Relaxed point defects in Sr8As5I (I-4)

Each is one defect in a periodic cell, named by the atoms that it adds and removes. Nearby atoms may have rearranged, and its site needn't be the most stable one. Unless it was free, the lattice is the bulk crystal's, which may come from another functional.

La in place of one Sr atom (As20I4LaSr31, charge -1, atomic moments summing to 0.7 μB), loosely relaxed in r2SCAN+rVV10:
56
Lattice="0 9.55 -9.4566 9.55 0 -9.4566 -9.55 0 -9.4566" pbc="T T T"
Sr -0.7 8.072 -25.401
As -1.301 7.164 -22.491
Sr 1.536 8.85 -21.89
Sr -4.034 6.331 -20.73
As 2.41 6.053 -20.034
Sr -0.648 6.606 -19.571
Sr 0.645 2.953 -19.513
As 0.007 0 -18.882
As 0.002 9.547 -18.906
Sr -6.587 8.9 -18.254
Sr 2.951 8.874 -18.253
As 6.031 7.145 -17.784
As -3.496 7.154 -17.795
Sr -3.199 4.063 -17.127
Sr 3.161 5.427 -17.078
Sr -6.321 5.51 -17.125
I -0.041 4.81 -16.558
Sr -0.735 7.988 -15.991
La 0.746 1.579 -15.909
As -2.357 1.366 -15.343
As -7.137 8.288 -15.335
As 2.361 8.264 -15.312
Sr -5.421 1.834 -14.851
Sr 4.091 1.852 -14.884
Sr 5.419 7.694 -14.856
Sr -4.115 7.733 -14.846
As -4.786 4.79 -14.196
As 4.796 4.774 -14.189
Sr 1.833 5.392 -13.577
Sr -1.835 4.132 -13.54
Sr 7.725 4.111 -13.535
Sr -7.722 5.432 -13.51
As -8.276 2.36 -13.036
As 1.294 2.375 -12.987
As -1.289 7.201 -13.037
Sr -1.525 0.721 -12.439
Sr 1.56 8.808 -12.371
I -4.752 0.001 -11.874
I 4.77 0.004 -11.849
Sr -5.517 3.207 -11.275
Sr 4.036 3.214 -11.27
Sr -4.049 6.339 -11.26
As -2.414 3.5 -10.597
As 7.125 3.483 -10.601
As 2.412 6.051 -10.608
Sr 0.647 2.953 -10.097
Sr -0.645 6.612 -10.101
Sr -2.943 0.673 -8.806
Sr 6.612 0.66 -8.794
As -6.026 2.371 -8.377
As 3.502 2.407 -8.327
Sr -3.218 4.056 -7.657
I 0.004 4.8 -7.105
Sr 0.749 1.561 -6.533
As -2.359 1.288 -5.863
Sr -1.548 0.742 -2.925

La in place of one Sr atom (As20I4LaSr31, atomic moments summing to 0.4 μB), loosely relaxed in r2SCAN+rVV10:
56
Lattice="0 9.55 -9.4566 9.55 0 -9.4566 -9.55 0 -9.4566" pbc="T T T"
Sr -0.724 7.972 -25.45
As 2.363 8.285 -24.758
As -1.287 7.167 -22.507
Sr 1.552 8.843 -21.802
I -4.788 9.543 -21.289
I 4.771 9.548 -21.299
Sr -4.036 6.327 -20.729
As 2.42 6.066 -20.053
Sr 0.646 2.942 -19.564
Sr -0.639 6.615 -19.566
As -9.543 9.541 -18.909
Sr 2.929 8.895 -18.257
Sr -6.612 8.896 -18.248
As 3.516 2.408 -17.791
As -3.492 7.14 -17.782
As 6.048 7.128 -17.781
Sr -3.227 4.042 -17.112
Sr -6.347 5.517 -17.096
Sr 3.225 5.5 -17.113
I -0.003 4.772 -16.573
Sr 0.734 1.562 -15.992
Sr -0.74 7.984 -15.972
As -2.375 1.282 -15.329
As 2.35 8.265 -15.324
Sr -5.462 1.82 -14.856
Sr 4.126 1.808 -14.851
Sr -4.125 7.715 -14.837
Sr 5.408 7.699 -14.84
As 4.768 4.749 -14.196
As -4.786 4.763 -14.187
Sr -1.845 4.109 -13.55
Sr 7.717 4.101 -13.533
Sr -7.738 5.434 -13.539
Sr 1.838 5.434 -13.53
As 1.217 2.373 -13.017
As -1.279 7.173 -13.042
Sr -1.59 0.689 -12.407
Sr 1.551 8.818 -12.38
Sr -5.524 3.214 -11.283
Sr 4.043 3.204 -11.27
Sr -4.032 6.344 -11.27
As -2.375 3.478 -10.596
As 7.123 3.48 -10.587
As 2.412 6.009 -10.59
La 0.638 2.985 -10.107
Sr -0.636 6.571 -10.091
As 0.012 0.026 -9.505
Sr 6.628 0.638 -8.808
Sr -2.914 0.668 -8.798
As 3.435 2.422 -8.339
Sr -3.198 4.031 -7.64
I -0.002 4.787 -7.134
Sr 0.68 1.594 -6.576
As -2.377 1.261 -5.846
As 1.269 2.358 -3.592
Sr -1.555 0.72 -2.911

La in place of one Sr atom (As20I4LaSr31, charge +1), relaxed in r2SCAN+rVV10:
56
Lattice="0 9.55 -9.4566 9.55 0 -9.4566 -9.55 0 -9.4566" pbc="T T T"
Sr -0.786 7.924 -25.451
As 2.316 8.372 -24.783
As -1.285 7.187 -22.503
Sr 1.546 8.802 -21.8
Sr -4.034 6.343 -20.727
As 2.418 6.053 -20.05
Sr 0.636 2.972 -19.58
Sr -0.648 6.615 -19.569
As 0.016 0.027 -18.833
Sr -6.566 8.863 -18.292
Sr 2.956 8.893 -18.259
As -3.516 7.156 -17.773
As 6.049 7.153 -17.769
As 3.414 2.408 -17.736
Sr -3.201 4.069 -17.117
Sr -6.332 5.474 -17.116
Sr 3.208 5.516 -17.104
I 0.001 4.779 -16.565
La 0.777 1.5 -15.984
Sr -0.742 7.994 -15.985
As -2.257 1.315 -15.348
As 2.353 8.266 -15.32
Sr -5.393 1.839 -14.842
Sr 4.185 1.833 -14.822
Sr -4.139 7.738 -14.831
Sr 5.396 7.702 -14.827
As -4.786 4.791 -14.202
As 4.773 4.774 -14.187
Sr -1.843 4.144 -13.527
Sr 7.722 4.125 -13.541
Sr -7.73 5.412 -13.524
Sr 1.834 5.444 -13.544
As 1.253 2.354 -13.125
As -8.266 2.356 -13.047
As -1.278 7.203 -13.036
Sr -1.56 0.731 -12.373
Sr 1.561 8.826 -12.387
I -4.769 0.011 -11.852
I 4.767 0.005 -11.843
Sr -5.531 3.211 -11.252
Sr 4.054 3.214 -11.26
Sr -4.038 6.345 -11.26
As -2.43 3.491 -10.586
As 7.13 3.498 -10.599
As 2.407 6.045 -10.595
Sr 0.649 2.959 -10.128
Sr -0.647 6.621 -10.101
As 0.019 0.013 -9.487
Sr -2.908 0.659 -8.815
Sr 6.6 0.671 -8.811
As 3.521 2.403 -8.321
Sr -3.215 4.06 -7.648
I 0.011 4.764 -7.114
Sr 0.757 1.564 -6.544
As -2.343 1.292 -5.877
Sr -1.56 0.743 -2.935

La in place of one Sr atom (As20I4LaSr31, charge -3, atomic moments summing to 0.7 μB), relaxed in r2SCAN+rVV10:
56
Lattice="0 9.55 -9.4566 9.55 0 -9.4566 -9.55 0 -9.4566" pbc="T T T"
Sr -0.683 8.1 -25.392
As -1.302 7.156 -22.494
Sr 1.52 8.873 -21.907
I 4.761 9.547 -21.287
I -4.758 9.534 -21.248
Sr -4.043 6.325 -20.727
As 2.405 6.07 -20.047
Sr -0.65 6.613 -19.57
Sr 0.607 2.908 -19.463
As 0.008 9.547 -18.899
Sr -6.601 8.919 -18.269
Sr 2.969 8.891 -18.262
As -3.482 7.137 -17.784
As 6.034 7.166 -17.78
Sr -3.144 4.017 -17.155
Sr 3.15 5.44 -17.096
Sr -6.297 5.492 -17.137
I -0.033 4.845 -16.493
La 0.682 1.634 -15.976
Sr -0.719 7.99 -15.983
As -2.43 1.336 -15.303
As -7.124 8.269 -15.345
As 2.384 8.267 -15.323
Sr 4.026 1.853 -14.865
Sr -5.431 1.834 -14.839
Sr -4.095 7.738 -14.843
Sr 5.436 7.718 -14.849
As -4.782 4.795 -14.2
As 4.799 4.781 -14.2
Sr 7.721 4.109 -13.555
Sr 1.84 5.381 -13.581
Sr -1.832 4.122 -13.543
Sr -7.715 5.426 -13.517
As -8.275 2.371 -13.02
As 1.297 2.38 -12.985
As -1.288 7.192 -13.032
Sr -1.533 0.721 -12.46
Sr 1.571 8.806 -12.391
Sr -5.508 3.2 -11.271
Sr 4.037 3.209 -11.26
Sr -4.043 6.339 -11.25
As -2.402 3.496 -10.592
As 7.122 3.496 -10.646
As 2.405 6.047 -10.612
Sr 0.65 2.947 -10.091
Sr -0.66 6.591 -10.106
As 0.033 9.496 -9.485
Sr -2.944 0.651 -8.821
Sr 6.689 0.694 -8.775
As -6.031 2.389 -8.367
As 3.496 2.404 -8.325
Sr -3.233 4.071 -7.665
I 0.007 4.799 -7.097
Sr 0.75 1.558 -6.511
As -2.378 1.3 -5.879
Sr -1.555 0.73 -2.937

La in place of one Sr atom (As20I4LaSr31, charge -2, atomic moments summing to 1 μB), relaxed in r2SCAN+rVV10:
56
Lattice="0 9.55 -9.4566 9.55 0 -9.4566 -9.55 0 -9.4566" pbc="T T T"
Sr -0.688 8.094 -25.388
As -1.301 7.15 -22.489
Sr 1.512 8.873 -21.913
I -4.763 9.54 -21.286
I 4.767 9.548 -21.3
Sr -4.033 6.327 -20.736
As 2.414 6.066 -20.038
Sr -0.643 6.599 -19.567
Sr 0.603 2.913 -19.461
As 0.003 9.543 -18.903
Sr -6.593 8.904 -18.262
Sr 2.962 8.885 -18.258
As -3.486 7.143 -17.793
As 6.035 7.155 -17.781
Sr -3.148 4.015 -17.135
Sr 3.156 5.435 -17.082
Sr -6.295 5.502 -17.125
I -0.035 4.849 -16.518
La 0.685 1.622 -15.974
Sr -0.73 7.993 -15.996
As -2.425 1.332 -15.304
As -7.129 8.271 -15.341
As 2.369 8.276 -15.315
Sr 4.038 1.856 -14.866
Sr -4.108 7.734 -14.851
Sr 5.434 7.726 -14.851
Sr -5.418 1.835 -14.837
As -4.781 4.794 -14.195
As 4.797 4.786 -14.2
Sr 1.835 5.392 -13.575
Sr -1.83 4.109 -13.546
Sr 7.722 4.107 -13.545
Sr -7.716 5.441 -13.512
As -8.279 2.369 -13.025
As 1.296 2.386 -12.989
As -1.288 7.193 -13.042
Sr -1.53 0.715 -12.462
Sr 1.567 8.806 -12.371
Sr -5.518 3.204 -11.272
Sr 4.033 3.214 -11.269
Sr -4.04 6.337 -11.259
As -2.412 3.502 -10.592
As 7.112 3.497 -10.632
As 2.42 6.048 -10.607
Sr 0.642 2.943 -10.104
Sr -0.647 6.593 -10.109
As 0.035 9.497 -9.479
Sr -2.954 0.668 -8.815
Sr 6.687 0.691 -8.77
As -6.025 2.381 -8.371
As 3.49 2.411 -8.325
Sr -3.223 4.06 -7.653
I 0.01 4.802 -7.105
Sr 0.755 1.562 -6.526
As -2.365 1.289 -5.868
Sr -1.552 0.734 -2.92

La in place of one Sr atom (As20I4LaSr31, charge +1), relaxed in HSE06:
56
Lattice="0 9.55 -9.4566 9.55 0 -9.4566 -9.55 0 -9.4566" pbc="T T T"
Sr -0.739 7.981 -25.443
As 2.354 8.285 -24.774
As -1.29 7.172 -22.502
Sr 1.553 8.802 -21.841
Sr -4.043 6.345 -20.711
As 2.414 6.082 -20.047
Sr 0.647 2.952 -19.563
Sr -0.644 6.607 -19.565
Sr -6.608 8.902 -18.25
Sr 2.947 8.89 -18.247
As 3.522 2.409 -17.788
As 6.05 7.142 -17.778
As -3.477 7.153 -17.774
Sr -3.214 4.058 -17.113
Sr -6.34 5.515 -17.105
Sr 3.213 5.497 -17.118
I 0.004 4.772 -16.555
Sr 0.743 1.563 -15.991
Sr -0.744 7.977 -15.958
As -2.36 1.305 -15.337
As 2.343 8.268 -15.325
Sr -5.431 1.826 -14.867
Sr 4.157 1.816 -14.86
Sr -4.137 7.719 -14.838
Sr 5.4 7.713 -14.846
As -4.776 4.766 -14.186
As 4.764 4.764 -14.191
Sr -1.846 4.124 -13.54
Sr 7.707 4.116 -13.512
Sr -7.711 5.429 -13.518
Sr 1.839 5.452 -13.532
As -8.26 2.377 -13.033
As 1.243 2.381 -12.983
As -1.293 7.182 -13.04
Sr -1.605 0.679 -12.437
Sr 1.549 8.836 -12.386
I -4.792 0.004 -11.836
I 4.768 0.012 -11.847
Sr -5.505 3.22 -11.269
Sr 4.092 3.219 -11.271
Sr -4.043 6.365 -11.259
As -2.322 3.472 -10.573
As 7.138 3.49 -10.578
As 2.391 5.994 -10.585
La 0.627 2.885 -10.17
Sr -0.645 6.627 -10.109
As -9.532 0.006 -9.462
As 0.018 0.07 -9.516
Sr 6.645 0.648 -8.802
Sr -2.949 0.663 -8.788
As 3.388 2.424 -8.356
Sr -3.208 4.056 -7.638
I 0.002 4.775 -7.135
Sr 0.723 1.574 -6.49
As -2.35 1.286 -5.865
Sr -1.562 0.729 -2.927

La in place of one Sr atom (As20I4LaSr31, atomic moments summing to 0.3 μB), relaxed in HSE06:
56
Lattice="0 9.55 -9.4566 9.55 0 -9.4566 -9.55 0 -9.4566" pbc="T T T"
Sr -0.725 7.967 -25.444
As 2.359 8.282 -24.762
As -1.29 7.163 -22.505
Sr 1.558 8.852 -21.805
I -4.782 9.546 -21.29
I 4.773 9.547 -21.299
Sr -4.037 6.336 -20.713
As 2.423 6.063 -20.054
Sr 0.64 2.941 -19.567
Sr -0.628 6.625 -19.562
As -9.54 9.549 -18.912
Sr 2.929 8.894 -18.259
Sr -6.606 8.9 -18.246
As 3.506 2.408 -17.784
As -3.489 7.142 -17.773
As 6.051 7.128 -17.776
Sr -3.226 4.047 -17.122
Sr -6.35 5.513 -17.104
Sr 3.221 5.491 -17.119
I -0.001 4.768 -16.575
Sr 0.732 1.57 -15.974
Sr -0.736 7.969 -15.965
As -2.374 1.291 -15.333
As 2.351 8.256 -15.327
Sr -5.463 1.821 -14.863
Sr 4.132 1.81 -14.852
Sr -4.134 7.716 -14.839
Sr 5.404 7.7 -14.843
As -4.785 4.763 -14.195
As 4.767 4.751 -14.197
Sr -1.848 4.115 -13.549
Sr 7.712 4.101 -13.524
Sr -7.729 5.432 -13.532
Sr 1.837 5.428 -13.527
As -8.278 2.362 -13.041
As 1.217 2.375 -12.999
As -1.286 7.171 -13.039
Sr -1.593 0.684 -12.417
Sr 1.559 8.823 -12.388
Sr -5.513 3.207 -11.271
Sr 4.049 3.198 -11.268
Sr -4.035 6.346 -11.261
As -2.365 3.477 -10.597
As 7.122 3.474 -10.588
As 2.408 6.013 -10.59
La 0.618 2.977 -10.106
Sr -0.632 6.601 -10.096
As 0.02 0.033 -9.515
Sr 6.628 0.634 -8.804
Sr -2.904 0.663 -8.797
As 3.412 2.425 -8.344
Sr -3.189 4.029 -7.646
I 0.001 4.778 -7.174
Sr 0.669 1.591 -6.557
As -2.379 1.26 -5.848
Sr -1.563 0.712 -2.918

La in place of one Sr atom (As20I4LaSr31, charge -1, atomic moments summing to 0.6 μB), relaxed in HSE06:
56
Lattice="0 9.55 -9.4566 9.55 0 -9.4566 -9.55 0 -9.4566" pbc="T T T"
Sr -0.711 7.972 -25.439
As 2.37 8.311 -24.752
As -1.286 7.174 -22.505
Sr 1.575 8.907 -21.79
I -4.776 9.533 -21.293
I 4.781 9.539 -21.297
Sr -4.044 6.3 -20.717
As 2.43 6.074 -20.052
Sr 0.646 2.946 -19.566
Sr -0.633 6.622 -19.57
Sr 2.93 8.929 -18.273
Sr -6.6 8.903 -18.243
As 3.504 2.412 -17.788
As -3.495 7.143 -17.778
As 6.072 7.127 -17.779
Sr -3.24 4.038 -17.118
Sr -6.356 5.515 -17.092
Sr 3.252 5.499 -17.12
I 0.005 4.781 -16.6
Sr 0.723 1.589 -15.966
Sr -0.723 7.971 -15.978
As -2.384 1.272 -15.338
As 2.362 8.268 -15.33
Sr 4.134 1.838 -14.857
Sr -5.459 1.841 -14.847
Sr -4.124 7.729 -14.844
Sr 5.419 7.713 -14.847
As -4.779 4.786 -14.2
As 4.766 4.771 -14.204
Sr -1.819 4.103 -13.544
Sr 7.697 4.111 -13.526
Sr 1.832 5.431 -13.53
Sr -7.717 5.459 -13.529
As -8.279 2.371 -13.038
As 1.18 2.414 -13.025
As -1.265 7.177 -13.047
Sr -1.582 0.725 -12.405
Sr 1.567 8.832 -12.39
Sr -5.501 3.208 -11.278
Sr 3.964 3.158 -11.262
Sr -4.02 6.328 -11.273
As -2.416 3.475 -10.641
As 7.117 3.468 -10.587
As 2.416 6.039 -10.589
Sr -0.621 6.591 -10.105
La 0.64 2.938 -10.018
As -9.534 -0.001 -9.457
As 0.007 0.004 -9.498
Sr 6.633 0.633 -8.804
Sr -2.893 0.682 -8.792
As 3.437 2.441 -8.298
Sr -3.13 4.017 -7.692
I 0.026 4.791 -7.149
Sr 0.66 1.611 -6.549
As -2.385 1.256 -5.828
Sr -1.562 0.714 -2.908

One Sr vacancy (As25I5Sr39), relaxed in r2SCAN+rVV10:
69
Lattice="0 9.55 9.4566 -9.55 9.55 18.9133 4.775 14.325 33.0982" pbc="T T T"
Sr -0.699 6.555 8.857
Sr -0.391 8.685 12.472
Sr -4.002 7.742 13.482
As -1.219 7.242 15.27
Sr 1.59 8.82 16.035
Sr -1.581 10.302 16.013
I -4.791 9.528 16.551
As -2.392 13.062 17.758
Sr 0.657 12.513 18.302
As 0.005 9.545 18.96
Sr -2.981 10.213 19.567
As -5.883 11.964 19.899
Sr -3.214 13.588 20.717
I -0.021 14.461 21.314
Sr 0.691 11.183 21.839
As -2.412 10.844 22.511
Sr -5.828 11.329 22.862
As -4.81 14.298 23.608
Sr -1.841 13.701 24.257
Sr -7.763 14.948 24.281
Sr 1.838 14.988 24.28
As 1.285 11.911 24.772
Sr -5.507 12.725 26.514
Sr -4.078 15.893 26.546
As -2.408 13.071 27.209
As -7.149 15.567 27.23
As 2.398 15.573 27.243
Sr 0.671 12.524 27.706
Sr -0.671 16.154 27.694
Sr -6.626 18.495 29.058
As -3.478 16.676 29.487
Sr 3.225 15.026 30.192
Sr -6.326 15.059 30.18
I 0.001 14.333 30.715
Sr -0.684 17.547 31.276
As -6.984 17.723 32.036
As 2.39 17.818 31.994
Sr -4.015 17.285 32.462
Sr 1.822 14.974 33.758
As -1.276 16.741 34.22
As -8.336 21.424 34.291
Sr 1.571 18.36 34.932
Sr -1.568 19.851 34.892
I -4.754 19.083 35.485
As -0.025 19.124 37.811
Sr 2.971 18.388 38.43
Sr -6.582 18.43 38.518
Sr -2.983 19.75 38.477
As 3.493 21.468 38.946
As -6.042 21.505 38.963
Sr -3.205 23.137 39.628
Sr 0.725 20.661 40.708
As -2.366 20.393 41.4
Sr -5.426 20.852 41.907
As 4.755 23.783 42.425
As -4.749 23.838 42.554
Sr -1.788 23.206 43.207
As 1.214 21.482 43.628
Sr -5.465 22.221 45.456
Sr -4.089 25.416 45.493
As -2.395 22.592 46.149
As 2.225 25.196 46.198
Sr -0.745 25.69 46.636
As -3.528 26.238 48.46
Sr -3.212 23.11 49.101
Sr -0.72 27.087 50.121
Sr -4.083 26.705 51.568
Sr -1.567 29.363 53.795
I -4.735 28.522 54.425
